Relaxed point defects in GaAl4As5 (I-4)

Each is one defect in a periodic cell, named by the atoms that it adds and removes. Nearby atoms may have rearranged, and its site needn't be the most stable one. Unless it was free, the lattice is the bulk crystal's, which may come from another functional.

Hf in place of one Al atom (Al19As25Ga5Hf, charge -1, atomic moments summing to 0.8 μB), loosely relaxed in r2SCAN+rVV10:
50
Lattice="-4.4767 -4.4767 -8.4897 0 8.9533 -5.6598 8.9533 0 -5.6598" pbc="T T T"
Al 1.797 3.573 -16.978
As 3.596 2.671 -15.578
As 0.02 4.49 -15.557
As 5.365 6.247 -15.571
Al 2.646 0.917 -14.163
Al -0.918 2.713 -14.155
Ga 4.502 4.45 -14.148
As 0.881 1.837 -12.759
As -2.708 3.612 -12.763
As 2.661 -3.591 -12.74
As 6.286 3.533 -12.739
As 2.729 5.359 -12.733
As 4.335 0.027 -12.644
Ga 0.027 0.021 -11.361
Al -3.582 1.809 -11.371
Al 3.541 -1.826 -11.289
Al 5.361 1.779 -11.306
Al 1.804 3.592 -11.319
Al 7.159 5.336 -11.334
Al -1.791 5.352 -11.303
Al 3.609 7.15 -11.321
As -3.629 -2.737 -9.973
As -1.752 0.982 -9.997
As 1.769 -0.907 -9.892
As 7.147 0.877 -9.91
As 3.578 2.693 -9.893
As 0.026 4.49 -9.904
As 5.392 6.255 -9.907
Al 0.932 -2.702 -8.464
Hf -2.68 -0.884 -8.45
Al 6.262 -0.918 -8.502
Al 2.69 0.889 -8.494
Al -0.861 2.692 -8.504
Al 8.033 2.683 -8.523
Ga 4.461 4.49 -8.488
Al 0.906 6.281 -8.501
As 4.483 -0.009 -7.084
As 0.909 1.782 -7.069
As 6.26 3.585 -7.09
As 2.679 5.387 -7.07
As -0.92 7.113 -7.092
As -0.783 -1.822 -6.966
Ga 8.908 -0.023 -5.7
Al 5.364 1.795 -5.675
Al 1.802 3.581 -5.67
Ga 0.056 0.016 -5.596
As 3.59 2.696 -4.254
As 0.004 4.464 -4.262
As 1.861 -0.893 -4.216
Al 2.713 0.922 -2.822

Hf in place of one Al atom (Al19As25Ga5Hf, atomic moments summing to 0.6 μB), relaxed in r2SCAN+rVV10:
50
Lattice="-4.4767 -4.4767 -8.4897 0 8.9533 -5.6598 8.9533 0 -5.6598" pbc="T T T"
Al 1.801 3.583 -16.998
As 3.6 2.69 -15.589
As 0.016 4.491 -15.576
As 5.372 6.257 -15.58
Al 2.64 0.936 -14.19
Al -0.911 2.718 -14.17
Ga 4.502 4.462 -14.156
As 2.676 -3.588 -12.758
As 0.887 1.843 -12.771
As -2.698 3.602 -12.762
As 6.294 3.556 -12.755
As 2.731 5.371 -12.74
As 4.317 0.057 -12.639
Ga 0.035 0.025 -11.381
Al -3.575 1.807 -11.364
Al 3.538 -1.832 -11.298
Al 5.367 1.825 -11.311
Al 1.81 3.597 -11.334
Al -1.785 5.34 -11.305
Al 7.163 5.355 -11.34
Al 3.603 7.174 -11.333
As -3.603 -2.705 -9.954
As -1.744 0.951 -9.977
As 1.774 -0.893 -9.902
As 7.152 0.893 -9.92
As 3.582 2.708 -9.896
As 0.034 4.494 -9.909
As 5.385 6.267 -9.919
Al 0.945 -2.701 -8.495
Al 6.27 -0.905 -8.511
Al 2.696 0.899 -8.504
Al -0.856 2.699 -8.518
Al 8.049 2.692 -8.526
Ga 4.473 4.5 -8.495
Al 0.904 6.291 -8.505
Hf -2.684 -0.866 -8.392
As 4.489 0.004 -7.097
As 0.92 1.803 -7.082
As 6.271 3.59 -7.096
As 2.686 5.397 -7.083
As -0.913 7.13 -7.097
As -0.761 -1.837 -6.975
Al 5.375 1.8 -5.686
Al 1.803 3.601 -5.678
Ga 0.057 0.047 -5.622
As 3.595 2.701 -4.271
As 0.005 4.478 -4.265
As 1.839 -0.876 -4.231
Al 2.715 0.928 -2.842
Ga -0.022 -0.018 -0.048

Hf in place of one Al atom (Al39As50Ga10Hf, charge +1), relaxed in r2SCAN+rVV10:
100
Lattice="8.9533 8.9533 5.6598 -8.9533 0 11.3196 13.43 -4.4767 2.8299" pbc="T T T"
Al 9.838 -2.69 2.828
Al 6.27 -0.899 2.833
Al 2.68 0.857 2.867
As 11.626 -3.585 4.246
As 8.056 -1.794 4.245
As 0.896 1.792 4.25
As 4.484 -0.013 4.26
As 13.348 0.044 4.315
As 9.835 1.798 4.25
As 6.281 3.578 4.257
Al 3.582 -1.798 5.672
Al 12.505 -1.824 5.696
Ga -0.002 -0.005 5.665
Ga 8.946 -0.004 5.659
Ga 17.94 0.048 5.704
Al 5.37 1.788 5.664
Al 14.334 1.839 5.695
Al 1.791 3.579 5.67
Al 10.745 3.586 5.663
Al 7.163 5.367 5.679
Ga 8.923 8.892 5.69
As 5.375 -2.686 7.079
As 1.794 -0.888 7.074
As 10.729 -0.894 7.086
As -1.792 0.897 7.076
As 7.161 0.897 7.075
As 16.111 0.899 7.084
As 3.582 2.686 7.072
As 12.529 2.701 7.088
As 8.958 4.479 7.082
As 17.903 4.476 7.073
As 5.37 6.276 7.071
As 14.326 6.271 7.077
As 10.749 8.049 7.076
Al 9.849 -2.696 8.491
Al -2.68 -0.898 8.487
Al 6.267 -0.894 8.485
Al 2.682 0.901 8.487
Al 11.65 0.894 8.489
Al -0.884 2.682 8.484
Al 8.054 2.686 8.484
Al 17.009 2.694 8.495
Ga 4.469 4.485 8.477
Ga 13.431 4.488 8.504
Al 9.849 6.264 8.5
Al 6.262 8.053 8.5
As -0.898 -1.791 9.903
As 8.054 -1.794 9.897
As -4.477 -0.005 9.904
As 4.475 0.003 9.898
As 13.432 0.002 9.905
As 0.9 1.793 9.906
As 9.86 1.805 9.888
As 6.263 3.596 9.888
As 15.22 3.584 9.908
As 2.685 5.37 9.899
As 11.637 5.377 9.913
As 8.057 7.165 9.904
Al 7.187 -3.608 11.29
Al 3.54 -1.783 11.28
Ga 0.005 -0.002 11.311
Ga 9.008 -0.013 11.273
Al -3.54 1.77 11.298
Al 5.345 1.82 11.284
Al 14.328 1.792 11.318
Al 1.789 3.586 11.317
Al 10.75 3.583 11.325
Al 7.158 5.377 11.318
Al 16.114 5.371 11.324
Al 3.585 7.154 11.309
As 5.323 -2.769 12.678
As 1.787 -0.901 12.736
As 10.757 -0.894 12.734
As -1.779 0.889 12.736
As 7.206 0.972 12.668
As 3.58 2.694 12.733
As 12.536 2.685 12.731
As 0.001 4.477 12.735
As 8.957 4.493 12.726
As 17.902 4.477 12.736
As 5.372 6.271 12.731
As -5.289 2.653 12.803
Al 2.641 0.92 14.129
Al 11.651 0.899 14.149
Al -0.897 2.689 14.142
Ga 4.477 4.487 14.148
Ga 13.432 4.476 14.143
Al 0.901 6.265 14.147
Al 9.843 6.281 14.142
Hf 6.265 -0.898 14.153
Al 8.081 2.731 14.165
As 11.628 5.368 15.545
As 9.861 1.8 15.561
As 6.269 3.592 15.562
As 15.222 3.57 15.551
As 2.684 5.373 15.564
As -0.905 7.139 15.556
Al 10.745 3.592 16.985
Al 7.163 5.38 16.986
Al 3.586 7.153 16.979

Hf in place of one Al atom (Al19As25Ga5Hf, charge +1), relaxed in HSE06:
50
Lattice="-4.4767 -4.4767 -8.4897 0 8.9533 -5.6598 8.9533 0 -5.6598" pbc="T T T"
Al 1.79 3.57 -16.983
As 3.589 2.693 -15.57
As 0.005 4.467 -15.565
As 5.375 6.264 -15.562
Al 2.646 0.922 -14.183
Al -0.905 2.684 -14.162
Ga 4.491 4.474 -14.144
As 2.666 -3.586 -12.733
As 4.377 0.036 -12.663
As 0.89 1.814 -12.748
As -2.682 3.583 -12.746
As 6.281 3.572 -12.735
As 2.706 5.362 -12.729
Ga 0.052 -0.017 -11.373
Al -3.609 1.81 -11.358
Al 3.556 -1.832 -11.287
Al 5.372 1.827 -11.293
Al 1.804 3.582 -11.321
Al -1.798 5.335 -11.287
Al 7.158 5.366 -11.318
Al 3.599 7.159 -11.329
Ga 8.917 8.903 -11.295
As -3.627 -2.775 -9.974
As -1.739 0.984 -9.979
As 1.788 -0.9 -9.891
As 7.147 0.886 -9.907
As 3.578 2.693 -9.892
As 0.023 4.486 -9.906
As 5.375 6.261 -9.906
Al 0.939 -2.717 -8.504
Hf -2.686 -0.892 -8.489
Al 6.266 -0.901 -8.485
Al 2.7 0.895 -8.489
Al -0.863 2.726 -8.474
Al 8.019 2.698 -8.524
Ga 4.471 4.487 -8.483
Al 0.901 6.278 -8.49
As 4.481 -0.006 -7.08
As 0.912 1.794 -7.08
As 6.264 3.578 -7.076
As 2.677 5.375 -7.075
As -0.905 7.141 -7.082
As -0.806 -1.836 -7.006
Al 5.369 1.786 -5.673
Al 1.795 3.587 -5.667
Ga 0.035 0.044 -5.621
As 1.815 -0.906 -4.25
As 3.583 2.68 -4.261
As 0.001 4.471 -4.254
Al 2.725 0.877 -2.861

Hf in place of one Al atom (Al19As25Ga5Hf, atomic moments summing to 0.6 μB), relaxed in HSE06:
50
Lattice="-4.4767 -4.4767 -8.4897 0 8.9533 -5.6598 8.9533 0 -5.6598" pbc="T T T"
Al 1.789 3.573 -16.985
As 3.592 2.685 -15.58
As 0.007 4.479 -15.563
As 5.375 6.259 -15.581
Al 2.639 0.924 -14.179
Al -0.914 2.707 -14.155
Ga 4.515 4.46 -14.155
As 0.887 1.833 -12.761
As -2.705 3.586 -12.753
As 2.666 -3.598 -12.745
As 4.324 0.034 -12.65
As 6.289 3.542 -12.737
As 2.739 5.358 -12.737
Ga 0.034 0.014 -11.368
Al 3.534 -1.834 -11.292
Al -3.58 1.797 -11.345
Al 5.359 1.795 -11.308
Al 1.801 3.595 -11.328
Al -1.788 5.338 -11.308
Al 7.16 5.34 -11.325
Al 3.599 7.16 -11.322
Ga 8.919 8.917 -11.348
As -3.628 -2.741 -9.957
As -1.732 0.967 -9.968
As 1.774 -0.906 -9.886
As 7.15 0.872 -9.921
As 3.575 2.695 -9.901
As 0.026 4.498 -9.902
As 5.381 6.254 -9.909
Al 0.943 -2.717 -8.479
Al 6.262 -0.91 -8.498
Al 2.697 0.89 -8.496
Al -0.853 2.709 -8.503
Al 8.03 2.673 -8.519
Ga 4.467 4.483 -8.483
Al 0.907 6.285 -8.492
Hf -2.694 -0.877 -8.433
As 4.48 -0.008 -7.081
As 0.919 1.793 -7.079
As 6.262 3.576 -7.08
As 2.683 5.385 -7.068
As -0.92 7.116 -7.09
As -0.784 -1.841 -6.996
Al 5.364 1.789 -5.67
Al 1.791 3.591 -5.668
Ga 0.053 0.022 -5.627
As 3.58 2.695 -4.262
As 1.837 -0.884 -4.224
As 0 4.466 -4.244
Al 2.71 0.916 -2.833

Hf in place of one Al atom (Al19As25Ga5Hf, charge -1), relaxed in HSE06:
50
Lattice="-4.4767 -4.4767 -8.4897 0 8.9533 -5.6598 8.9533 0 -5.6598" pbc="T T T"
Al 1.805 3.583 -16.998
As 3.613 2.691 -15.596
As 0.012 4.507 -15.581
As 5.371 6.266 -15.589
Al 2.641 0.934 -14.21
Al -0.908 2.731 -14.169
Ga 4.517 4.472 -14.157
As 2.686 -3.609 -12.777
As 0.899 1.85 -12.774
As -2.706 3.603 -12.767
As 6.308 3.555 -12.758
As 2.726 5.378 -12.749
As 4.265 0.08 -12.587
Ga 0.008 0.019 -11.399
Al -3.56 1.793 -11.372
Al 7.171 5.361 -11.35
Al 3.529 -1.859 -11.308
Al 5.399 1.821 -11.314
Al 1.801 3.613 -11.328
Al -1.801 5.335 -11.317
Al 3.598 7.167 -11.324
As -1.795 0.849 -9.974
As -3.56 -2.594 -9.948
As 1.768 -0.887 -9.913
As 7.162 0.877 -9.905
As 3.59 2.709 -9.914
As 0.004 4.464 -9.897
As 5.391 6.265 -9.919
Al 0.934 -2.685 -8.499
Al 6.268 -0.918 -8.502
Al 2.698 0.906 -8.517
Al -0.898 2.625 -8.544
Al 8.067 2.693 -8.537
Ga 4.47 4.497 -8.494
Al 0.898 6.27 -8.512
Hf -2.7 -0.856 -8.241
As 4.478 -0.006 -7.098
As 0.915 1.809 -7.102
As 6.276 3.578 -7.105
As 2.689 5.411 -7.08
As -0.9 7.141 -7.09
As -0.733 -1.832 -6.927
Al 5.375 1.789 -5.694
Al 1.798 3.602 -5.699
Ga 0.084 0.071 -5.607
As 3.584 2.692 -4.295
As 0.009 4.474 -4.276
As 1.849 -0.883 -4.203
Al 2.7 0.951 -2.838
Ga 0.023 0.038 -0.089
